Relaxed structures from a DFT study of an adlayer of NH on Ru(10-15)

They can include metastable forms and reference structures, such as a clean host or a free molecule. Learned potentials proposed many of the starting structures, and made any amorphous part.

A slab (H16N16Ru80), relaxed in rev-vdW-DF2 with the first 40 atoms held:
112
Lattice="12.5651 0 0 -1.1695 10.7792 0 0 0 22.5" pbc="T T F"
Ru 6.883 0.747 6
Ru 6.591 3.442 6
Ru 6.299 6.136 6
Ru 6.006 8.831 6
Ru 0.308 0.034 6.134
Ru 0.016 2.728 6.134
Ru -0.276 5.423 6.134
Ru -0.569 8.118 6.134
Ru 4.544 1.856 6.804
Ru 4.252 4.551 6.804
Ru 3.96 7.246 6.804
Ru 3.667 9.941 6.804
Ru 10.535 1.143 6.937
Ru 10.242 3.838 6.937
Ru 9.95 6.533 6.937
Ru 9.657 9.227 6.937
Ru 2.498 0.271 7.607
Ru 2.205 2.966 7.607
Ru 1.913 5.661 7.607
Ru 1.621 8.355 7.607
Ru 8.196 2.252 7.741
Ru 7.903 4.947 7.741
Ru 7.611 7.642 7.741
Ru 7.318 10.337 7.741
Ru 0.159 1.381 8.411
Ru -0.134 4.075 8.411
Ru -0.426 6.77 8.411
Ru -0.718 9.465 8.411
Ru 6.149 0.667 8.544
Ru 5.857 3.362 8.544
Ru 5.564 6.057 8.544
Ru 5.272 8.752 8.544
Ru 10.385 2.49 9.214
Ru 10.092 5.185 9.214
Ru 9.8 7.88 9.214
Ru 9.508 10.574 9.214
Ru 3.81 1.777 9.348
Ru 3.518 4.471 9.348
Ru 3.225 7.166 9.348
Ru 2.933 9.861 9.348
Ru 8.367 0.9 9.992
Ru 8.06 3.602 9.983
Ru 7.788 6.305 9.991
Ru 7.469 8.988 9.982
Ru 1.771 0.198 10.118
Ru 1.463 2.893 10.082
Ru 1.192 5.568 10.11
Ru 0.91 8.289 10.103
Ru 5.972 2.026 10.798
Ru 5.685 4.69 10.794
Ru 5.388 7.426 10.78
Ru 5.108 10.075 10.775
Ru 11.961 1.294 10.925
Ru 11.693 3.992 10.926
Ru 11.378 6.692 10.91
Ru 11.127 9.386 10.891
Ru 3.682 3.123 11.629
Ru 3.882 0.411 11.662
Ru 3.296 5.826 11.659
Ru 3.003 8.503 11.659
Ru 9.692 2.377 11.831
Ru 9.402 5.149 11.834
Ru 9.11 7.776 11.84
Ru 8.803 10.519 11.832
Ru 0.981 6.913 12.319
Ru 0.684 9.626 12.314
Ru 1.297 4.241 12.382
Ru 7.533 0.806 12.466
Ru 1.588 1.513 12.452
Ru 7.236 3.514 12.53
Ru 6.949 6.216 12.462
Ru 6.623 8.899 12.578
N 9.057 3.711 13.184
N 8.457 9.093 13.191
Ru 11.873 2.602 13.3
N 2.604 3.021 13.262
Ru 11.611 5.412 13.277
Ru 11.352 8.005 13.293
Ru 11.015 10.747 13.288
N 10.361 1.112 13.367
N 9.793 6.517 13.374
Ru 5.443 1.907 13.456
Ru 5.141 4.701 13.453
Ru 4.778 7.254 13.59
Ru 4.467 10.109 13.591
N 4.027 0.502 13.727
N 3.456 5.767 13.727
N 3.219 8.53 13.673
N 0.232 4.117 14.122
N -0.249 9.514 14.104
H 9.779 1.052 14.212
H 2.9 3.046 14.248
H 9.409 3.747 14.153
H 9.198 6.449 14.209
N 0.139 6.825 14.199
H 8.812 9.134 14.16
H 3.197 0.358 14.31
N 0.595 1.4 14.254
N 6.312 3.414 14.335
H 2.608 5.755 14.301
H 2.416 8.435 14.302
N 6.82 0.744 14.368
N 6.24 6.129 14.365
N 5.79 8.808 14.362
H 0.696 4.141 15.039
H 0.111 9.571 15.065
H 0.979 1.456 15.206
H 6.778 3.464 15.248
H 0.435 6.842 15.184
H 7.125 0.789 15.347
H 6.543 6.147 15.345
H 6.246 8.855 15.28

A slab (H16N16Ru80), relaxed in rev-vdW-DF2 with the first 40 atoms held:
112
Lattice="12.5651 0 0 -1.1695 10.7792 0 0 0 22.5" pbc="T T F"
Ru 6.883 0.747 6
Ru 6.591 3.442 6
Ru 6.299 6.136 6
Ru 6.006 8.831 6
Ru 0.308 0.034 6.134
Ru 0.016 2.728 6.134
Ru -0.276 5.423 6.134
Ru -0.569 8.118 6.134
Ru 4.544 1.856 6.804
Ru 4.252 4.551 6.804
Ru 3.96 7.246 6.804
Ru 3.667 9.941 6.804
Ru 10.535 1.143 6.937
Ru 10.242 3.838 6.937
Ru 9.95 6.533 6.937
Ru 9.657 9.227 6.937
Ru 2.498 0.271 7.607
Ru 2.205 2.966 7.607
Ru 1.913 5.661 7.607
Ru 1.621 8.355 7.607
Ru 8.196 2.252 7.741
Ru 7.903 4.947 7.741
Ru 7.611 7.642 7.741
Ru 7.318 10.337 7.741
Ru 0.159 1.381 8.411
Ru -0.134 4.075 8.411
Ru -0.426 6.77 8.411
Ru -0.718 9.465 8.411
Ru 6.149 0.667 8.544
Ru 5.857 3.362 8.544
Ru 5.564 6.057 8.544
Ru 5.272 8.752 8.544
Ru 10.385 2.49 9.214
Ru 10.092 5.185 9.214
Ru 9.8 7.88 9.214
Ru 9.508 10.574 9.214
Ru 3.81 1.777 9.348
Ru 3.518 4.471 9.348
Ru 3.225 7.166 9.348
Ru 2.933 9.861 9.348
Ru 8.362 0.9 9.98
Ru 8.047 3.608 9.974
Ru 7.784 6.307 9.987
Ru 7.479 8.985 9.986
Ru 1.753 0.184 10.107
Ru 1.461 2.889 10.106
Ru 1.202 5.57 10.119
Ru 0.907 8.295 10.12
Ru 5.965 2.019 10.781
Ru 5.678 4.702 10.786
Ru 5.402 7.422 10.787
Ru 5.109 10.08 10.794
Ru 11.969 1.298 10.932
Ru 11.694 3.993 10.913
Ru 11.385 6.686 10.9
Ru 11.116 9.387 10.916
Ru 3.661 3.131 11.626
Ru 3.994 0.426 11.673
Ru 3.31 5.828 11.707
Ru 3.019 8.489 11.659
Ru 9.689 2.401 11.839
Ru 9.1 7.775 11.83
Ru 8.803 10.527 11.815
Ru 9.389 5.133 11.858
Ru 0.993 6.924 12.333
Ru 7.516 0.867 12.442
Ru 7.282 3.52 12.428
Ru 1.302 4.237 12.388
Ru 0.739 9.616 12.396
Ru 6.952 6.17 12.461
Ru 1.626 1.531 12.593
Ru 6.643 8.911 12.6
N 9.034 3.711 13.243
N 8.482 9.102 13.177
N 2.957 0.237 13.347
Ru 11.864 2.618 13.293
N 2.635 3.088 13.304
Ru 11.611 5.41 13.266
Ru 11.328 7.983 13.254
Ru 10.971 10.77 13.285
N 10.347 1.119 13.368
Ru 5.444 1.967 13.354
Ru 5.111 4.697 13.369
N 9.78 6.522 13.382
Ru 4.571 10.107 13.517
Ru 4.815 7.255 13.612
N 3.274 8.565 13.67
N 3.455 5.811 13.759
N 0.23 4.123 14.119
H 8.847 9.131 14.142
N -0.364 9.496 14.109
H 9.772 1.066 14.217
H 9.446 3.753 14.189
H 9.189 6.452 14.218
N 0.121 6.835 14.193
H 3.259 0.266 14.333
N 6.757 0.814 14.338
N 0.509 1.417 14.317
H 3.028 3.141 14.261
H 2.476 8.432 14.299
H 2.654 5.741 14.394
N 6.25 6.042 14.364
N 5.829 8.782 14.422
N 5.059 3.24 14.755
H 0.687 4.14 15.039
H 0.088 9.575 15.028
H 0.409 6.875 15.179
H 7.157 0.825 15.283
H 0.897 1.46 15.268
H 6.583 6.036 15.335
H 6.301 8.804 15.333
H 5.661 3.335 15.586

A slab (H16N16Ru80), relaxed in rev-vdW-DF2 with the first 40 atoms held:
112
Lattice="12.5651 0 0 -1.1695 10.7792 0 0 0 22.5" pbc="T T F"
Ru 6.883 0.747 6
Ru 6.591 3.442 6
Ru 6.299 6.136 6
Ru 6.006 8.831 6
Ru 0.308 0.034 6.134
Ru 0.016 2.728 6.134
Ru -0.276 5.423 6.134
Ru -0.569 8.118 6.134
Ru 4.544 1.856 6.804
Ru 4.252 4.551 6.804
Ru 3.96 7.246 6.804
Ru 3.667 9.941 6.804
Ru 10.535 1.143 6.937
Ru 10.242 3.838 6.937
Ru 9.95 6.533 6.937
Ru 9.657 9.227 6.937
Ru 2.498 0.271 7.607
Ru 2.205 2.966 7.607
Ru 1.913 5.661 7.607
Ru 1.621 8.355 7.607
Ru 8.196 2.252 7.741
Ru 7.903 4.947 7.741
Ru 7.611 7.642 7.741
Ru 7.318 10.337 7.741
Ru 0.159 1.381 8.411
Ru -0.134 4.075 8.411
Ru -0.426 6.77 8.411
Ru -0.718 9.465 8.411
Ru 6.149 0.667 8.544
Ru 5.857 3.362 8.544
Ru 5.564 6.057 8.544
Ru 5.272 8.752 8.544
Ru 10.385 2.49 9.214
Ru 10.092 5.185 9.214
Ru 9.8 7.88 9.214
Ru 9.508 10.574 9.214
Ru 3.81 1.777 9.348
Ru 3.518 4.471 9.348
Ru 3.225 7.166 9.348
Ru 2.933 9.861 9.348
Ru 8.348 0.906 10.046
Ru 8.061 3.598 10.043
Ru 7.772 6.297 10.033
Ru 7.476 8.993 10.043
Ru 1.799 0.199 10.106
Ru 1.504 2.89 10.105
Ru 1.203 5.584 10.095
Ru 0.922 8.277 10.104
Ru 5.982 2.01 10.785
Ru 5.699 4.712 10.785
Ru 5.408 7.399 10.784
Ru 5.104 10.1 10.785
Ru 11.993 1.302 10.879
Ru 11.704 3.997 10.886
Ru 11.412 6.689 10.887
Ru 11.109 9.385 10.882
Ru 3.308 5.812 11.63
Ru 3.86 0.418 11.704
Ru 3.581 3.139 11.699
Ru 3.002 8.482 11.697
Ru 9.726 2.417 11.817
Ru 9.444 5.111 11.806
Ru 9.151 7.811 11.807
Ru 8.848 10.503 11.819
Ru 1.522 1.529 12.314
Ru 1.274 4.244 12.316
Ru 0.987 6.906 12.315
Ru 0.644 9.613 12.31
Ru 7.602 0.825 12.562
Ru 7.302 3.532 12.565
Ru 7.049 6.218 12.554
Ru 6.72 8.895 12.565
N 10.39 1.131 13.348
N 10.089 3.822 13.34
N 9.805 6.514 13.331
N 9.507 9.207 13.345
Ru 5.238 1.95 13.418
Ru 11.897 2.663 13.38
Ru 5.017 4.644 13.414
Ru 11.61 5.346 13.373
Ru 4.727 7.32 13.414
Ru 11.318 8.043 13.383
Ru 4.366 9.998 13.42
Ru 11.016 10.732 13.384
N 4.024 0.436 13.734
N 3.721 3.213 13.718
N 3.153 8.439 13.716
N 7.142 2.143 13.989
N 6.922 4.862 14.002
N 6.634 7.515 14.002
N 6.268 10.217 13.989
N 0.444 4.144 14.142
N 0.151 6.825 14.138
H 9.797 1.069 14.183
N 0.714 1.442 14.16
H 9.494 3.769 14.175
H 9.214 6.449 14.168
H 8.913 9.129 14.179
N -0.152 9.525 14.164
H 3.21 0.35 14.353
H 2.941 3.142 14.38
H 2.375 8.34 14.378
N 4.372 5.928 14.825
H 7.476 2.198 14.959
H 7.245 4.95 14.977
H 6.969 7.499 14.977
H 6.606 10.236 14.958
H 1.033 1.486 15.136
H 0.829 4.227 15.09
H 0.546 6.827 15.085
H 0.168 9.553 15.139
H 5.06 6.002 15.599

A slab (H20N20Ru80), relaxed in rev-vdW-DF2 with the first 40 atoms held:
120
Lattice="12.5651 0 0 -1.1695 10.7792 0 0 0 22.5" pbc="T T F"
Ru 6.883 0.747 6
Ru 6.591 3.442 6
Ru 6.299 6.136 6
Ru 6.006 8.831 6
Ru 0.308 0.034 6.134
Ru 0.016 2.728 6.134
Ru -0.276 5.423 6.134
Ru -0.569 8.118 6.134
Ru 4.544 1.856 6.804
Ru 4.252 4.551 6.804
Ru 3.96 7.246 6.804
Ru 3.667 9.941 6.804
Ru 10.535 1.143 6.937
Ru 10.242 3.838 6.937
Ru 9.95 6.533 6.937
Ru 9.657 9.227 6.937
Ru 2.498 0.271 7.607
Ru 2.205 2.966 7.607
Ru 1.913 5.661 7.607
Ru 1.621 8.355 7.607
Ru 8.196 2.252 7.741
Ru 7.903 4.947 7.741
Ru 7.611 7.642 7.741
Ru 7.318 10.337 7.741
Ru 0.159 1.381 8.411
Ru -0.134 4.075 8.411
Ru -0.426 6.77 8.411
Ru -0.718 9.465 8.411
Ru 6.149 0.667 8.544
Ru 5.857 3.362 8.544
Ru 5.564 6.057 8.544
Ru 5.272 8.752 8.544
Ru 10.385 2.49 9.214
Ru 10.092 5.185 9.214
Ru 9.8 7.88 9.214
Ru 9.508 10.574 9.214
Ru 3.81 1.777 9.348
Ru 3.518 4.471 9.348
Ru 3.225 7.166 9.348
Ru 2.933 9.861 9.348
Ru 8.354 0.906 10.02
Ru 8.062 3.6 10.02
Ru 7.77 6.295 10.02
Ru 7.477 8.99 10.02
Ru 1.776 0.192 10.14
Ru 1.483 2.887 10.14
Ru 1.191 5.582 10.14
Ru 0.898 8.277 10.14
Ru 5.981 2.011 10.797
Ru 5.688 4.706 10.797
Ru 5.396 7.401 10.797
Ru 5.104 10.096 10.797
Ru 11.995 1.301 10.903
Ru 11.702 3.995 10.903
Ru 11.41 6.69 10.903
Ru 11.118 9.385 10.903
Ru 4.027 0.436 11.696
Ru 3.735 3.131 11.696
Ru 3.442 5.826 11.696
Ru 3.15 8.521 11.696
Ru 9.698 2.415 11.771
Ru 9.405 5.11 11.771
Ru 9.113 7.805 11.771
Ru 8.82 10.5 11.771
Ru 7.635 0.828 12.543
Ru 1.604 1.537 12.514
Ru 7.342 3.523 12.543
Ru 1.312 4.231 12.513
Ru 7.05 6.218 12.543
Ru 1.019 6.926 12.514
Ru 6.757 8.912 12.543
Ru 0.727 9.62 12.513
N 2.919 0.316 13.316
Ru 11.776 2.64 13.33
N 2.628 3.011 13.317
Ru 11.484 5.335 13.33
N 2.335 5.705 13.316
Ru 11.191 8.03 13.33
N 2.043 8.401 13.317
Ru 10.899 10.724 13.33
N 10.329 1.12 13.35
N 10.037 3.816 13.351
N 9.744 6.51 13.35
N 9.452 9.205 13.351
Ru 5.405 1.949 13.51
Ru 5.113 4.644 13.51
Ru 4.82 7.339 13.51
Ru 4.529 10.033 13.51
N 7.318 2.157 13.998
N 7.026 4.852 13.998
N 6.733 7.546 13.997
N 6.441 10.241 13.998
H 9.73 1.056 14.181
N 0.49 1.416 14.215
H 9.439 3.751 14.182
N 0.198 4.111 14.213
H 9.146 6.446 14.181
N -0.094 6.806 14.215
H 8.854 9.14 14.182
N -0.387 9.5 14.213
H 3.344 0.362 14.278
H 3.052 3.058 14.279
H 2.76 5.751 14.278
H 2.467 8.447 14.279
N 5.022 0.544 14.852
N 4.731 3.239 14.853
N 4.437 5.934 14.852
N 4.147 8.629 14.853
H 7.687 2.198 14.963
H 7.394 4.892 14.963
H 7.102 7.587 14.962
H 6.81 10.281 14.963
H 0.916 1.462 15.148
H 0.623 4.157 15.146
H 0.332 6.851 15.148
H 0.038 9.546 15.146
H 5.479 0.594 15.778
H 5.19 3.289 15.778
H 4.893 5.983 15.778
H 4.606 8.678 15.778

A slab (H20N20Ru80), relaxed in rev-vdW-DF2 with the first 40 atoms held:
120
Lattice="12.5651 0 0 -1.1695 10.7792 0 0 0 22.5" pbc="T T F"
Ru 6.883 0.747 6
Ru 6.591 3.442 6
Ru 6.299 6.136 6
Ru 6.006 8.831 6
Ru 0.308 0.034 6.134
Ru 0.016 2.728 6.134
Ru -0.276 5.423 6.134
Ru -0.569 8.118 6.134
Ru 4.544 1.856 6.804
Ru 4.252 4.551 6.804
Ru 3.96 7.246 6.804
Ru 3.667 9.941 6.804
Ru 10.535 1.143 6.937
Ru 10.242 3.838 6.937
Ru 9.95 6.533 6.937
Ru 9.657 9.227 6.937
Ru 2.498 0.271 7.607
Ru 2.205 2.966 7.607
Ru 1.913 5.661 7.607
Ru 1.621 8.355 7.607
Ru 8.196 2.252 7.741
Ru 7.903 4.947 7.741
Ru 7.611 7.642 7.741
Ru 7.318 10.337 7.741
Ru 0.159 1.381 8.411
Ru -0.134 4.075 8.411
Ru -0.426 6.77 8.411
Ru -0.718 9.465 8.411
Ru 6.149 0.667 8.544
Ru 5.857 3.362 8.544
Ru 5.564 6.057 8.544
Ru 5.272 8.752 8.544
Ru 10.385 2.49 9.214
Ru 10.092 5.185 9.214
Ru 9.8 7.88 9.214
Ru 9.508 10.574 9.214
Ru 3.81 1.777 9.348
Ru 3.518 4.471 9.348
Ru 3.225 7.166 9.348
Ru 2.933 9.861 9.348
Ru 8.351 0.901 10.017
Ru 8.065 3.601 10.008
Ru 7.765 6.299 10.017
Ru 7.481 8.991 10.022
Ru 1.775 0.204 10.142
Ru 1.483 2.858 10.124
Ru 1.185 5.611 10.123
Ru 0.9 8.266 10.143
Ru 5.98 2.007 10.798
Ru 5.685 4.71 10.799
Ru 5.394 7.401 10.799
Ru 5.1 10.096 10.801
Ru 12.012 1.291 10.89
Ru 11.425 6.704 10.89
Ru 11.114 9.385 10.91
Ru 11.7 3.995 10.958
Ru 4.021 0.437 11.697
Ru 3.729 3.131 11.702
Ru 3.437 5.824 11.7
Ru 3.142 8.519 11.697
Ru 9.704 2.403 11.771
Ru 9.408 5.124 11.771
Ru 9.119 7.799 11.78
Ru 8.826 10.506 11.78
Ru 1.298 4.229 12.396
Ru 7.634 0.83 12.547
Ru 1.59 1.56 12.508
Ru 7.338 3.522 12.541
Ru 7.048 6.216 12.546
Ru 1.01 6.902 12.508
Ru 6.757 8.913 12.545
Ru 0.721 9.62 12.506
N 2.9 0.327 13.31
N 10.315 1.118 13.33
N 2.571 3.052 13.315
N 9.999 3.812 13.277
N 2.288 5.654 13.313
N 9.731 6.51 13.331
Ru 11.204 7.994 13.33
N 2.026 8.386 13.312
Ru 10.904 10.763 13.33
Ru 11.797 2.741 13.389
Ru 11.527 5.241 13.387
N 9.488 9.208 13.361
Ru 5.399 1.95 13.511
Ru 5.103 4.641 13.511
Ru 4.812 7.339 13.509
Ru 4.523 10.033 13.51
N 7.312 2.162 13.998
N 7.016 4.847 13.996
N 6.725 7.545 13.997
N 6.435 10.241 13.999
H 9.727 1.06 14.17
N 0.504 1.477 14.205
H 9.525 3.761 14.189
H 9.143 6.44 14.171
N -0.068 6.749 14.204
H 8.883 9.142 14.187
N -0.399 9.499 14.205
H 3.325 0.374 14.272
H 3.009 3.092 14.271
H 2.727 5.709 14.267
H 2.45 8.431 14.274
N 5.014 0.543 14.845
N 4.706 3.236 14.844
N 4.414 5.932 14.837
N 4.135 8.628 14.849
N 11.852 4.013 14.944
H 7.688 2.215 14.959
H 7.393 4.876 14.958
H 7.094 7.584 14.962
H 6.804 10.281 14.963
H 0.927 1.53 15.138
H 0.355 6.786 15.138
H 0.047 9.547 15.128
H 0.217 4.113 15.384
H 5.447 0.591 15.782
H 5.139 3.283 15.781
H 4.828 5.977 15.782
H 4.585 8.676 15.778

A slab (H20N20Ru80), relaxed in rev-vdW-DF2 with the first 40 atoms held:
120
Lattice="12.5651 0 0 -1.1695 10.7792 0 0 0 22.5" pbc="T T F"
Ru 6.883 0.747 6
Ru 6.591 3.442 6
Ru 6.299 6.136 6
Ru 6.006 8.831 6
Ru 0.308 0.034 6.134
Ru 0.016 2.728 6.134
Ru -0.276 5.423 6.134
Ru -0.569 8.118 6.134
Ru 4.544 1.856 6.804
Ru 4.252 4.551 6.804
Ru 3.96 7.246 6.804
Ru 3.667 9.941 6.804
Ru 10.535 1.143 6.937
Ru 10.242 3.838 6.937
Ru 9.95 6.533 6.937
Ru 9.657 9.227 6.937
Ru 2.498 0.271 7.607
Ru 2.205 2.966 7.607
Ru 1.913 5.661 7.607
Ru 1.621 8.355 7.607
Ru 8.196 2.252 7.741
Ru 7.903 4.947 7.741
Ru 7.611 7.642 7.741
Ru 7.318 10.337 7.741
Ru 0.159 1.381 8.411
Ru -0.134 4.075 8.411
Ru -0.426 6.77 8.411
Ru -0.718 9.465 8.411
Ru 6.149 0.667 8.544
Ru 5.857 3.362 8.544
Ru 5.564 6.057 8.544
Ru 5.272 8.752 8.544
Ru 10.385 2.49 9.214
Ru 10.092 5.185 9.214
Ru 9.8 7.88 9.214
Ru 9.508 10.574 9.214
Ru 3.81 1.777 9.348
Ru 3.518 4.471 9.348
Ru 3.225 7.166 9.348
Ru 2.933 9.861 9.348
Ru 8.36 0.906 10.011
Ru 8.05 3.607 9.994
Ru 7.771 6.297 10.023
Ru 7.467 8.981 9.994
Ru 1.782 0.181 10.135
Ru 1.488 2.9 10.133
Ru 1.193 5.582 10.145
Ru 0.903 8.278 10.145
Ru 5.989 2 10.804
Ru 5.69 4.713 10.798
Ru 5.392 7.398 10.801
Ru 5.11 10.105 10.804
Ru 11.955 1.297 10.941
Ru 11.711 3.978 10.901
Ru 11.405 6.69 10.909
Ru 11.124 9.405 10.901
Ru 4.049 0.431 11.688
Ru 9.694 2.4 11.691
Ru 3.75 3.138 11.688
Ru 3.427 5.823 11.71
Ru 3.142 8.523 11.714
Ru 8.813 10.512 11.691
Ru 9.404 5.113 11.77
Ru 9.111 7.802 11.771
Ru 7.707 0.835 12.546
Ru 1.633 1.539 12.467
Ru 7.354 3.519 12.534
Ru 1.29 4.219 12.524
Ru 7.056 6.219 12.543
Ru 0.993 6.925 12.509
Ru 6.766 8.918 12.534
Ru 0.706 9.627 12.526
N 2.93 0.313 13.296
N 2.634 3.015 13.297
N 10.003 3.719 13.301
Ru 11.464 5.287 13.324
N 2.302 5.705 13.325
Ru 11.161 8.073 13.324
N 2.016 8.395 13.329
N 9.398 9.29 13.302
Ru 11.999 0.02 13.416
Ru 11.723 2.552 13.418
N 9.752 6.511 13.355
Ru 5.431 1.948 13.516
Ru 5.116 4.646 13.511
Ru 4.821 7.339 13.51
Ru 4.55 10.038 13.52
N 7.357 2.15 13.981
N 7.031 4.846 13.991
N 6.736 7.554 13.992
N 6.476 10.256 13.983
N 0.606 1.428 14.137
H 9.414 3.647 14.139
H 8.808 9.236 14.14
N 0.165 4.087 14.239
H 9.155 6.446 14.186
N -0.155 6.799 14.192
N -0.424 9.517 14.239
H 3.343 0.372 14.26
H 3.052 3.046 14.261
H 2.733 5.761 14.284
H 2.446 8.432 14.287
N 10.753 1.164 14.62
N 4.43 5.934 14.844
N 5.053 0.548 14.851
H 7.8 2.154 14.913
N 4.75 3.24 14.85
N 4.163 8.631 14.853
H 6.914 10.347 14.914
H 7.405 4.872 14.954
H 7.106 7.609 14.955
H 0.967 1.466 15.098
H 0.28 6.846 15.121
H 0.595 4.202 15.166
H 0.019 9.496 15.166
H 11.202 1.21 15.554
H 5.479 0.595 15.79
H 5.19 3.294 15.783
H 4.864 5.982 15.78
H 4.611 8.671 15.784

A slab (H20N20Ru80), relaxed in rev-vdW-DF2 with the first 40 atoms held:
120
Lattice="12.5651 0 0 -1.1695 10.7792 0 0 0 22.5" pbc="T T F"
Ru 6.883 0.747 6
Ru 6.591 3.442 6
Ru 6.299 6.136 6
Ru 6.006 8.831 6
Ru 0.308 0.034 6.134
Ru 0.016 2.728 6.134
Ru -0.276 5.423 6.134
Ru -0.569 8.118 6.134
Ru 4.544 1.856 6.804
Ru 4.252 4.551 6.804
Ru 3.96 7.246 6.804
Ru 3.667 9.941 6.804
Ru 10.535 1.143 6.937
Ru 10.242 3.838 6.937
Ru 9.95 6.533 6.937
Ru 9.657 9.227 6.937
Ru 2.498 0.271 7.607
Ru 2.205 2.966 7.607
Ru 1.913 5.661 7.607
Ru 1.621 8.355 7.607
Ru 8.196 2.252 7.741
Ru 7.903 4.947 7.741
Ru 7.611 7.642 7.741
Ru 7.318 10.337 7.741
Ru 0.159 1.381 8.411
Ru -0.134 4.075 8.411
Ru -0.426 6.77 8.411
Ru -0.718 9.465 8.411
Ru 6.149 0.667 8.544
Ru 5.857 3.362 8.544
Ru 5.564 6.057 8.544
Ru 5.272 8.752 8.544
Ru 10.385 2.49 9.214
Ru 10.092 5.185 9.214
Ru 9.8 7.88 9.214
Ru 9.508 10.574 9.214
Ru 3.81 1.777 9.348
Ru 3.518 4.471 9.348
Ru 3.225 7.166 9.348
Ru 2.933 9.861 9.348
Ru 8.361 0.906 10.011
Ru 8.058 3.605 10.017
Ru 7.774 6.296 10.023
Ru 7.474 8.985 10.017
Ru 1.774 0.165 10.122
Ru 1.475 2.914 10.122
Ru 1.193 5.572 10.143
Ru 0.898 8.287 10.142
Ru 5.977 2.015 10.8
Ru 5.686 4.706 10.8
Ru 5.392 7.402 10.8
Ru 5.102 10.09 10.799
Ru 11.72 4.011 10.892
Ru 11.406 6.69 10.91
Ru 11.138 9.374 10.892
Ru 11.996 1.3 10.96
Ru 4.026 0.436 11.702
Ru 3.732 3.13 11.701
Ru 3.434 5.825 11.699
Ru 3.143 8.521 11.7
Ru 9.703 2.437 11.775
Ru 9.413 5.098 11.786
Ru 9.118 7.817 11.785
Ru 8.831 10.48 11.775
Ru 1.589 1.535 12.386
Ru 7.628 0.827 12.538
Ru 7.341 3.522 12.542
Ru 1.304 4.207 12.501
Ru 7.048 6.218 12.542
Ru 1.011 6.926 12.511
Ru 6.757 8.914 12.544
Ru 0.714 9.644 12.501
N 2.859 0.36 13.31
N 10.301 1.118 13.281
N 2.577 2.956 13.31
Ru 11.495 5.31 13.331
N 2.317 5.69 13.315
Ru 11.197 8.058 13.33
N 2.021 8.412 13.315
Ru 12.087 0.058 13.365
Ru 11.819 2.535 13.365
N 10.036 3.81 13.359
N 9.772 6.513 13.36
N 9.448 9.209 13.356
Ru 5.394 1.946 13.515
Ru 5.104 4.645 13.514
Ru 4.816 7.338 13.513
Ru 4.521 10.034 13.514
N 7.309 2.152 13.993
N 7.019 4.851 13.994
N 6.729 7.546 13.997
N 6.436 10.246 13.995
H 9.777 1.061 14.166
H 9.428 3.763 14.186
N 0.215 4.048 14.189
H 9.177 6.448 14.194
N -0.104 6.806 14.216
H 8.845 9.124 14.184
N -0.384 9.567 14.189
H 3.269 0.405 14.274
H 2.987 2.998 14.273
H 2.737 5.734 14.277
H 2.44 8.46 14.277
N 5.007 0.541 14.845
N 4.718 3.238 14.839
N 4.142 8.628 14.849
N 12.26 1.33 14.948
N 4.434 5.935 14.853
H 7.68 2.184 14.957
H 7.388 4.89 14.958
H 7.101 7.586 14.96
H 6.808 10.295 14.958
H 0.637 4.03 15.125
H 0.347 6.854 15.137
H 0.024 9.675 15.125
H 11.425 1.24 15.566
H 5.43 0.588 15.786
H 5.124 3.282 15.787
H 4.881 5.984 15.783
H 4.578 8.675 15.784
